Relaxed structures from a DFT study of Ge on Ga's site at the threading screw (c-type) dislocation in GaN (P63mc)

They can include metastable forms and reference structures, such as a clean host or a free molecule. Learned potentials proposed many of the starting structures, and made any amorphous part.

The defect in the dipole's cell (Ga335GeN336, charge -1), relaxed in r2SCAN:
672
Lattice="17.5781 -19.2567 2.5678 20.6375 19.2567 -2.5087 0 0 10.3674" pbc="T T T"
N 15.375 13.315 -1.383
N 16.962 10.544 -1.328
N 23.316 10.55 -1.306
N 24.898 13.317 -1.302
N 20.138 10.554 -1.238
N 18.546 13.317 -1.19
N 21.725 13.317 -1.166
N 20.123 16.08 -0.961
N 23.299 16.085 -1.003
Ga 13.747 8.713 -0.901
Ga 26.53 8.709 -0.908
Ga 15.343 11.468 -0.789
Ga 24.943 5.963 -0.662
Ga 16.938 8.714 -0.669
Ga 23.339 8.713 -0.664
Ga 24.931 11.463 -0.742
Ga 15.339 5.96 -0.64
Ga 20.136 8.72 -0.586
Ga 18.536 11.466 -0.614
Ga 21.737 11.463 -0.598
Ga 16.934 14.219 -0.575
Ga 18.536 5.971 -0.485
Ga 21.733 5.98 -0.484
Ga 20.131 14.211 -0.467
Ga 23.326 14.213 -0.519
N 4.267 3.243 -0.264
Ga 16.944 3.221 -0.301
Ga 23.328 3.25 -0.289
Ga 18.522 16.959 -0.26
Ga 20.135 3.231 -0.238
Ga 21.71 16.961 -0.241
N 32.922 3.232 -0.118
Ga 12.195 0.464 0.027
Ga 15.378 0.471 0.009
Ga 18.559 0.476 0.036
Ga 21.733 0.488 0.069
Ga 24.891 0.527 0.064
N 7.504 3.234 0.056
N 9.266 0.388 0.233
Ga 2.652 2.287 0.212
Ga 17.004 -2.28 0.34
Ga 20.191 -2.273 0.339
Ga 5.839 2.285 0.344
Ga 34.517 2.273 0.311
Ga 23.38 -2.25 0.445
N 29.825 3.321 0.375
N 31.278 6.021 0.363
N 28.235 -3.141 0.545
Ga 13.822 -2.283 0.485
Ga 31.343 2.279 0.506
N 9.056 5.959 0.509
Ga 26.572 -2.151 0.705
Ga 32.891 5.028 0.745
N 10.62 8.718 0.711
N 29.655 8.724 0.689
N 29.785 -5.932 0.832
Ga 24.985 -4.989 0.826
N 8.949 -3.152 0.766
N 10.739 3.221 0.816
N 7.431 -5.934 0.902
Ga 12.242 -5.026 0.897
Ga 10.632 -2.248 0.933
Ga 9.054 2.386 0.874
Ga 7.399 5.036 0.873
N 28.068 5.933 0.872
N 12.219 5.956 0.986
N 26.491 8.71 1.048
Ga 10.651 -7.777 1.113
Ga 26.568 -7.765 1.106
N 13.789 8.712 1.055
Ga 28.145 -4.97 1.229
N 31.376 -3.143 1.156
Ga 29.768 5.023 1.166
Ga 8.988 7.788 1.16
N 15.388 11.455 1.164
N 24.904 11.483 1.213
Ga 9.062 -4.993 1.347
N 5.817 -3.173 1.304
N 15.365 5.932 1.317
N 24.929 5.906 1.298
N 16.961 8.697 1.285
N 23.327 8.699 1.292
N 18.553 11.469 1.34
N 26.57 3.049 1.447
Ga 10.582 5.031 1.4
N 20.139 8.708 1.368
N 21.732 11.47 1.356
N 16.975 14.235 1.38
N 23.313 14.245 1.436
Ga 7.479 -7.783 1.475
Ga 29.736 -7.769 1.466
N 34.524 -3.165 1.506
N 13.791 3.146 1.454
N 18.544 5.941 1.469
N 21.728 5.945 1.47
Ga 28.124 7.763 1.501
N 20.142 14.234 1.487
Ga 29.726 -2.17 1.559
Ga 12.161 7.799 1.551
Ga 31.322 -5.011 1.697
N 7.165 -0.379 1.653
N 28.309 0.456 1.734
N 16.957 3.175 1.655
N 20.135 3.186 1.715
N 23.318 3.178 1.666
Ga 26.528 10.542 1.697
Ga 13.751 10.555 1.661
N 18.55 16.996 1.694
N 21.719 16.998 1.714
Ga 5.878 -5.042 1.771
N 1.038 -0.415 1.833
N 4.173 -0.397 1.792
N 32.905 -0.371 1.822
Ga 26.562 4.977 1.817
Ga 24.948 7.773 1.844
Ga 15.362 13.275 1.846
Ga 7.398 -2.261 1.879
N 36.089 -0.414 1.889
Ga 13.746 5.037 1.884
Ga 15.342 7.795 1.855
Ga 16.947 10.539 1.901
Ga 23.342 10.542 1.923
Ga 24.932 13.304 1.925
N 12.243 0.295 1.983
N 15.402 0.401 1.964
N 18.57 0.425 1.991
N 21.744 0.429 2.025
N 24.908 0.394 2.022
Ga 18.541 7.799 2.013
Ga 21.74 7.802 2.014
Ga 20.14 10.549 1.992
Ga 18.54 13.295 2.038
Ga 32.906 -2.278 2.135
N 29.571 -0.226 2.092
Ga 12.223 2.223 2.064
Ga 23.337 5.049 2.119
Ga 16.941 5.051 2.119
Ga 21.737 13.295 2.062
N 15.457 -16.018 2.248
N 18.643 -16.018 2.222
Ga 4.253 -2.286 2.175
N 2.642 2.348 2.168
Ga 20.138 5.057 2.192
Ga 23.325 16.051 2.224
N 17.01 -2.331 2.294
N 20.198 -2.323 2.295
Ga 8.805 0.339 2.304
Ga 15.369 2.294 2.336
N 34.522 2.346 2.272
N 5.817 2.376 2.293
Ga 20.128 16.043 2.266
N 13.831 -2.358 2.437
N 23.396 -2.325 2.401
Ge 28.07 2.22 2.378
Ga 18.546 2.306 2.427
Ga 21.729 2.311 2.448
Ga 24.893 2.272 2.387
N 17.028 -13.28 2.468
N 20.23 -13.278 2.495
N 18.613 -5.066 2.497
N 31.402 2.44 2.488
N 13.827 -13.274 2.59
N 18.622 -10.542 2.592
N 17.019 -7.806 2.622
N 20.218 -7.802 2.623
N 15.42 -5.074 2.583
N 21.809 -5.062 2.562
Ga 2.611 0.459 2.571
Ga 5.722 0.47 2.574
Ga 34.501 0.453 2.638
Ga 37.67 0.453 2.637
Ga 31.389 0.571 2.611
N 23.436 -13.283 2.689
N 15.422 -10.541 2.652
N 21.825 -10.539 2.684
N 26.641 -2.241 2.671
Ga 16.992 -0.449 2.721
Ga 20.16 -0.443 2.743
N 32.893 5.109 2.708
Ga 17.049 -16.972 2.765
N 13.822 -7.805 2.773
N 23.419 -7.79 2.773
N 12.23 -5.091 2.849
N 25.013 -5.029 2.777
Ga 13.837 -0.457 2.762
Ga 23.331 -0.439 2.8
N 8.967 2.266 2.828
N 7.429 5.061 2.827
N 12.223 -10.514 2.859
N 25.022 -10.541 2.927
N 10.675 -2.424 2.893
Ga 18.624 -14.218 3.033
Ga 18.609 -3.199 2.999
Ga 26.505 -0.291 2.957
Ga 4.216 3.212 2.963
Ga 15.439 -14.221 3.074
Ga 21.805 -14.218 3.136
N 10.608 -7.774 3.071
N 26.603 -7.782 3.062
Ga 15.439 -3.207 3.073
Ga 21.793 -3.191 3.057
Ga 10.713 -0.538 3.108
Ga 32.977 3.231 3.134
N 29.711 5.136 3.139
N 9.035 7.771 3.119
Ga 17.028 -11.467 3.21
Ga 20.211 -11.462 3.23
Ga 17.028 -5.957 3.205
Ga 20.207 -5.95 3.199
N 28.191 -5.025 3.187
Ga 25.012 -3.137 3.247
Ga 13.841 -11.462 3.338
Ga 15.437 -8.715 3.322
Ga 18.619 -8.709 3.252
Ga 21.803 -8.701 3.331
Ga 23.395 -5.93 3.339
N 9.007 -4.997 3.308
Ga 7.383 3.18 3.268
Ga 23.391 -11.461 3.405
N 7.431 -7.764 3.433
N 29.781 -7.778 3.423
Ga 13.855 -5.97 3.373
Ga 12.298 -3.243 3.361
N 10.627 4.975 3.362
Ga 12.248 -8.696 3.538
N 29.912 -2.454 3.498
Ga 29.809 3.264 3.472
N 12.204 7.761 3.509
N 28.065 7.762 3.46
Ga 10.673 -11.45 3.614
Ga 24.978 -8.7 3.556
Ga 26.556 -5.93 3.642
N 31.409 -5.068 3.646
Ga 31.341 5.989 3.608
N 13.789 10.539 3.617
Ga 10.653 -5.941 3.709
N 5.845 -4.989 3.73
Ga 8.981 5.931 3.733
N 26.489 10.542 3.654
Ga 28.166 -3.178 3.757
N 7.429 -2.177 3.838
N 26.467 4.924 3.781
N 13.79 4.993 3.842
N 15.372 7.774 3.811
N 24.904 7.761 3.801
N 15.377 13.312 3.799
Ga 9.063 -8.71 3.869
Ga 28.149 -8.698 3.888
N 27.189 1.621 3.885
Ga 10.573 8.709 3.939
Ga 29.702 8.699 3.911
N 16.963 10.545 3.855
N 23.318 10.544 3.878
N 20.137 10.556 3.945
N 24.898 13.315 3.881
Ga 9.078 -3.174 3.971
N 12.235 2.178 4.009
Ga 10.562 3.142 4.007
N 18.547 7.79 3.966
N 21.719 7.799 3.966
N 18.545 13.319 3.993
N 21.725 13.316 4.017
Ga 7.477 -5.944 4.129
Ga 29.738 -5.94 4.054
N 32.98 -2.252 4.086
N 4.258 -2.238 4.131
Ga 29.712 -0.649 4.121
N 16.954 5.021 4.074
N 20.122 5.036 4.146
N 23.281 5.038 4.073
Ga 28.118 5.914 4.091
Ga 12.15 5.941 4.213
N 20.12 16.081 4.222
N 23.297 16.085 4.181
N 24.646 2.239 4.33
N 15.363 2.251 4.289
Ga 13.747 8.712 4.283
Ga 26.531 8.698 4.275
Ga 31.375 -3.276 4.399
N 18.516 2.268 4.38
N 21.635 2.27 4.398
Ga 15.344 11.467 4.395
Ga 24.932 11.459 4.441
Ga 5.897 -3.185 4.528
N 2.653 0.5 4.524
N 5.854 0.533 4.506
Ga 24.937 5.938 4.515
Ga 15.335 5.961 4.544
Ga 16.937 8.715 4.514
Ga 23.342 8.705 4.518
N 31.303 0.446 4.575
N 34.499 0.49 4.593
N 37.682 0.492 4.592
Ga 20.134 8.723 4.597
Ga 18.536 11.467 4.569
Ga 21.738 11.461 4.584
Ga 16.932 14.221 4.608
N 17.046 -16.919 4.722
Ga 34.516 -3.214 4.733
N 13.767 -0.508 4.718
N 16.958 -0.489 4.675
N 20.124 -0.487 4.695
Ga 26.323 3.124 4.653
Ga 13.729 3.207 4.676
Ga 18.528 5.976 4.698
Ga 21.72 5.987 4.697
Ga 20.131 14.211 4.716
Ga 23.326 14.213 4.664
N 23.254 -0.506 4.753
N 26.262 -0.681 4.937
Ga 7.509 -0.408 4.894
N 4.261 3.242 4.92
Ga 16.925 3.223 4.882
Ga 20.085 3.235 4.948
Ga 23.2 3.254 4.922
Ga 18.518 16.961 4.922
Ga 21.708 16.961 4.943
N 15.437 -14.172 5.03
N 18.625 -14.173 4.988
N 15.386 -3.229 5.029
N 18.586 -3.227 4.954
N 21.779 -3.235 5.012
Ga 4.262 -0.454 5.026
Ga 32.883 -0.479 5.039
N 21.815 -14.166 5.09
Ga 1.061 -0.463 5.061
Ga 36.086 -0.467 5.114
N 10.464 -0.408 5.087
Ga 27.887 0.273 5.088
N 32.827 3.224 5.092
N 17.022 -11.435 5.164
N 20.218 -11.437 5.183
N 18.614 -8.7 5.205
N 17.004 -5.963 5.159
N 20.205 -5.967 5.153
N 24.964 -3.286 5.207
Ga 12.191 0.464 5.212
Ga 15.37 0.471 5.193
Ga 18.543 0.475 5.22
N 7.501 3.233 5.24
N 13.825 -11.422 5.294
N 15.413 -8.695 5.276
N 21.814 -8.709 5.285
N 13.798 -5.955 5.329
N 23.401 -5.984 5.295
N 12.163 -3.207 5.324
Ga 21.697 0.481 5.252
Ga 24.818 0.475 5.289
N 23.418 -11.447 5.36
N 9.263 0.387 5.417
Ga 2.643 2.287 5.397
Ga 15.463 -16.052 5.483
Ga 18.626 -16.049 5.453
N 12.21 -8.682 5.494
N 25.018 -8.716 5.513
Ga 16.997 -2.281 5.524
Ga 20.179 -2.28 5.523
Ga 5.835 2.285 5.528
Ga 34.463 2.271 5.505
N 29.495 3.171 5.52
N 10.637 -11.419 5.572
N 26.615 -5.96 5.603
Ga 23.36 -2.285 5.62
N 31.238 5.968 5.566
Ga 17.031 -13.296 5.698
Ga 20.206 -13.294 5.724
N 10.589 -5.938 5.668
Ga 18.606 -5.034 5.728
N 28.227 -3.176 5.724
Ga 13.818 -2.284 5.67
Ga 31.204 2.257 5.654
N 9.055 5.957 5.693
Ga 13.861 -13.284 5.815
Ga 18.616 -10.541 5.823
N 9.019 -8.708 5.826
N 28.2 -8.721 5.846
Ga 15.425 -5.035 5.814
Ga 21.788 -5.035 5.791
Ga 23.384 -13.299 5.915
Ga 15.438 -10.539 5.883
Ga 21.797 -10.544 5.914
Ga 17.023 -7.787 5.853
Ga 20.205 -7.788 5.854
N 8.947 -3.153 5.95
Ga 26.493 -2.331 5.923
Ga 32.876 5.02 5.947
N 10.62 8.714 5.895
N 29.651 8.722 5.868
Ga 13.84 -7.784 6.006
Ga 23.385 -7.795 6.003
N 29.79 -5.946 6.013
Ga 24.955 -5.05 6.013
N 10.737 3.221 5.999
N 28.037 5.952 6.042
Ga 12.257 -10.526 6.091
N 7.429 -5.937 6.086
Ga 12.24 -5.027 6.081
Ga 10.63 -2.249 6.117
Ga 9.052 2.385 6.059
Ga 7.398 5.035 6.057
Ga 24.982 -10.549 6.155
N 12.218 5.954 6.169
N 13.789 8.709 6.239
N 26.485 8.717 6.232
Ga 10.648 -7.779 6.296
Ga 26.568 -7.78 6.289
N 31.369 -3.152 6.337
Ga 29.695 4.974 6.323
Ga 8.988 7.787 6.345
N 15.389 11.452 6.348
Ga 28.148 -4.998 6.409
N 24.902 11.485 6.397
Ga 9.06 -4.995 6.531
N 5.815 -3.174 6.487
N 15.364 5.931 6.501
N 24.898 5.938 6.473
N 16.96 8.697 6.469
N 23.317 8.71 6.473
N 18.553 11.469 6.523
N 21.73 11.474 6.539
Ga 29.739 -7.777 6.65
N 13.789 3.145 6.638
N 26.446 3.16 6.571
Ga 10.581 5.03 6.584
N 20.135 8.71 6.551
N 16.978 14.232 6.563
N 23.314 14.245 6.619
Ga 7.478 -7.787 6.658
N 34.517 -3.162 6.69
N 18.541 5.942 6.653
N 21.719 5.951 6.653
Ga 12.161 7.797 6.735
Ga 28.12 7.774 6.682
N 20.144 14.233 6.67
Ga 29.715 -2.21 6.756
N 7.163 -0.379 6.837
N 16.953 3.175 6.84
Ga 13.753 10.55 6.846
Ga 31.324 -5.019 6.88
N 20.125 3.188 6.904
N 23.29 3.192 6.875
Ga 26.526 10.547 6.881
N 18.558 16.993 6.876
N 21.723 16.997 6.897
Ga 5.878 -5.043 6.955
N 1.032 -0.413 7.016
N 4.17 -0.396 6.976
N 32.874 -0.364 7.007
N 28.231 0.332 6.99
Ga 28.095 2.272 6.985
Ga 26.531 5.038 6.997
Ga 15.342 7.794 7.039
Ga 24.936 7.793 7.027
Ga 15.367 13.27 7.031
Ga 7.397 -2.261 7.062
N 36.075 -0.41 7.071
N 15.401 0.401 7.149
Ga 13.745 5.036 7.068
Ga 16.948 10.537 7.085
Ga 23.338 10.548 7.106
Ga 24.932 13.306 7.108
N 12.242 0.294 7.168
N 18.57 0.425 7.176
N 21.749 0.432 7.209
Ga 12.223 2.222 7.249
Ga 18.54 7.799 7.197
Ga 21.736 7.807 7.199
Ga 20.14 10.55 7.176
Ga 18.542 13.294 7.222
Ga 21.737 13.296 7.246
Ga 32.896 -2.275 7.318
N 29.544 -0.288 7.275
N 24.944 0.433 7.253
Ga 16.94 5.051 7.304
Ga 23.328 5.067 7.307
N 15.418 -16.024 7.441
N 18.628 -16.02 7.408
Ga 4.252 -2.286 7.359
N 2.633 2.349 7.352
Ga 20.135 5.059 7.377
Ga 20.133 16.04 7.449
Ga 23.328 16.05 7.407
N 17.008 -2.332 7.478
N 20.197 -2.322 7.479
Ga 8.803 0.338 7.487
Ga 15.368 2.293 7.521
N 34.464 2.348 7.459
N 5.813 2.377 7.477
N 13.83 -2.359 7.621
N 23.402 -2.319 7.582
Ga 18.543 2.306 7.615
Ga 21.722 2.313 7.638
Ga 24.91 2.327 7.556
N 31.225 2.462 7.64
N 17.019 -13.284 7.653
N 20.225 -13.281 7.679
N 18.611 -5.067 7.682
N 21.808 -5.06 7.747
N 13.808 -13.282 7.774
N 15.415 -10.546 7.837
N 18.619 -10.544 7.777
N 17.016 -7.808 7.807
N 20.217 -7.803 7.807
N 15.418 -5.076 7.767
Ga 2.607 0.46 7.755
Ga 5.72 0.47 7.757
Ga 34.484 0.45 7.824
Ga 37.662 0.454 7.82
Ga 31.354 0.582 7.797
N 23.434 -13.285 7.873
N 21.823 -10.542 7.869
N 26.63 -2.345 7.884
Ga 13.837 -0.458 7.946
Ga 16.993 -0.45 7.905
Ga 20.166 -0.441 7.926
N 32.864 5.098 7.899
Ga 17.027 -16.972 7.951
N 12.208 -10.533 8.048
N 13.817 -7.812 7.959
N 23.415 -7.797 7.959
N 12.229 -5.093 8.033
N 25.003 -5.048 7.971
Ga 23.349 -0.429 7.982
Ga 26.565 -0.425 8.032
N 8.966 2.266 8.012
N 7.428 5.062 8.01
N 25.021 -10.544 8.111
N 10.675 -2.425 8.077
Ga 4.212 3.213 8.146
Ga 18.618 -14.219 8.218
N 26.603 -7.791 8.245
Ga 18.609 -3.198 8.183
Ga 21.795 -3.186 8.238
Ga 15.427 -14.223 8.259
Ga 21.802 -14.219 8.32
N 10.608 -7.776 8.254
Ga 15.438 -3.208 8.257
Ga 10.712 -0.539 8.292
Ga 32.882 3.212 8.301
N 29.637 5.081 8.278
N 9.034 7.774 8.303
Ga 17.024 -11.469 8.395
Ga 20.209 -11.463 8.415
Ga 18.617 -8.71 8.436
Ga 17.027 -5.959 8.39
Ga 20.206 -5.949 8.383
N 28.198 -5.051 8.37
Ga 13.834 -11.469 8.525
Ga 15.434 -8.719 8.507
Ga 21.799 -8.704 8.517
Ga 23.386 -5.941 8.529
N 9.008 -4.998 8.492
Ga 12.298 -3.245 8.544
Ga 24.984 -3.168 8.452
Ga 7.382 3.181 8.451
N 10.628 4.976 8.546
Ga 23.39 -11.463 8.589
N 7.432 -7.764 8.616
N 29.784 -7.786 8.607
Ga 13.853 -5.974 8.557
N 28.07 7.787 8.642
Ga 12.242 -8.707 8.723
Ga 24.977 -8.704 8.741
N 29.915 -2.478 8.698
N 12.203 7.763 8.694
Ga 10.652 -11.476 8.802
Ga 26.556 -5.942 8.827
N 31.414 -5.076 8.829
Ga 31.29 5.956 8.776
N 13.787 10.543 8.802
N 26.489 10.551 8.838
Ga 10.653 -5.943 8.892
N 5.846 -4.989 8.913
N 27.998 2.282 8.947
Ga 29.704 3.262 8.902
Ga 8.981 5.933 8.917
Ga 28.175 -3.218 8.957
N 7.431 -2.178 9.021
N 13.792 4.993 9.026
N 26.468 5.014 8.962
N 15.373 7.774 8.995
N 24.9 7.783 8.985
Ga 9.063 -8.711 9.051
Ga 28.15 -8.702 9.074
Ga 10.573 8.713 9.122
Ga 29.706 8.709 9.098
Ga 29.744 -5.951 9.241
Ga 9.079 -3.175 9.154
N 12.24 2.179 9.194
Ga 10.566 3.144 9.193
N 18.549 7.787 9.15
N 21.723 7.796 9.152
Ga 7.478 -5.944 9.312
N 32.99 -2.257 9.267
N 4.261 -2.239 9.314
Ga 29.747 -0.67 9.327
N 16.96 5.02 9.258
N 20.134 5.034 9.33
N 23.303 5.046 9.258
Ga 28.122 5.952 9.276
Ga 12.152 5.942 9.396
N 15.376 2.252 9.475
N 24.898 2.313 9.508
Ga 31.389 -3.287 9.591
N 18.549 2.271 9.568
N 21.722 2.282 9.588
Ga 5.899 -3.186 9.712
N 2.66 0.499 9.707
N 5.858 0.533 9.69
N 31.364 0.463 9.748
N 34.532 0.487 9.775
N 37.697 0.491 9.774
Ga 26.585 3.224 9.813
N 17.024 -16.917 9.906
Ga 34.524 -3.218 9.915
N 13.773 -0.507 9.901
N 16.97 -0.486 9.859
N 20.151 -0.476 9.879
N 23.315 -0.467 9.929
Ga 13.737 3.207 9.86
N 26.456 -0.411 9.984
N 18.597 -3.222 10.138
Ga 7.512 -0.408 10.076
N 15.421 -14.173 10.213
N 18.619 -14.172 10.172
N 15.391 -3.228 10.213
N 21.804 -3.214 10.194
Ga 1.07 -0.465 10.245
Ga 4.267 -0.455 10.21
Ga 32.916 -0.481 10.219
Ga 28.083 0.633 10.161
N 21.812 -14.165 10.274
N 17.019 -11.436 10.348
N 17.008 -5.962 10.343
N 20.214 -5.958 10.337
Ga 36.105 -0.473 10.298
N 10.467 -0.408 10.27
N 20.219 -11.433 10.368
N 18.617 -8.698 10.389
N 25.027 -3.182 10.406
N 13.818 -11.431 10.479
N 23.418 -11.444 10.544
N 15.413 -8.697 10.46
N 21.822 -8.697 10.471
N 13.8 -5.957 10.513
N 23.424 -5.949 10.484
N 12.167 -3.206 10.507
Ga 18.615 -16.048 10.635
Ga 15.432 -16.054 10.663
N 12.207 -8.69 10.678
N 25.02 -8.707 10.697
N 10.62 -11.438 10.753
N 26.62 -5.94 10.784
Ga 17.022 -13.299 10.881
Ga 20.204 -13.292 10.908
N 10.592 -5.937 10.851
Ga 18.611 -5.03 10.911
Ga 13.841 -13.296 11.004
Ga 18.615 -10.541 11.007
N 9.022 -8.702 11.008
N 28.197 -8.714 11.031
Ga 17.023 -7.788 11.037
Ga 20.208 -7.782 11.037
Ga 15.427 -5.035 10.997
Ga 21.798 -5.02 10.976
Ga 23.383 -13.297 11.099
Ga 15.432 -10.543 11.067
Ga 21.8 -10.536 11.098
Ga 13.838 -7.788 11.188
Ga 23.395 -7.773 11.187
Ga 12.247 -10.54 11.272
Ga 24.982 -10.543 11.339
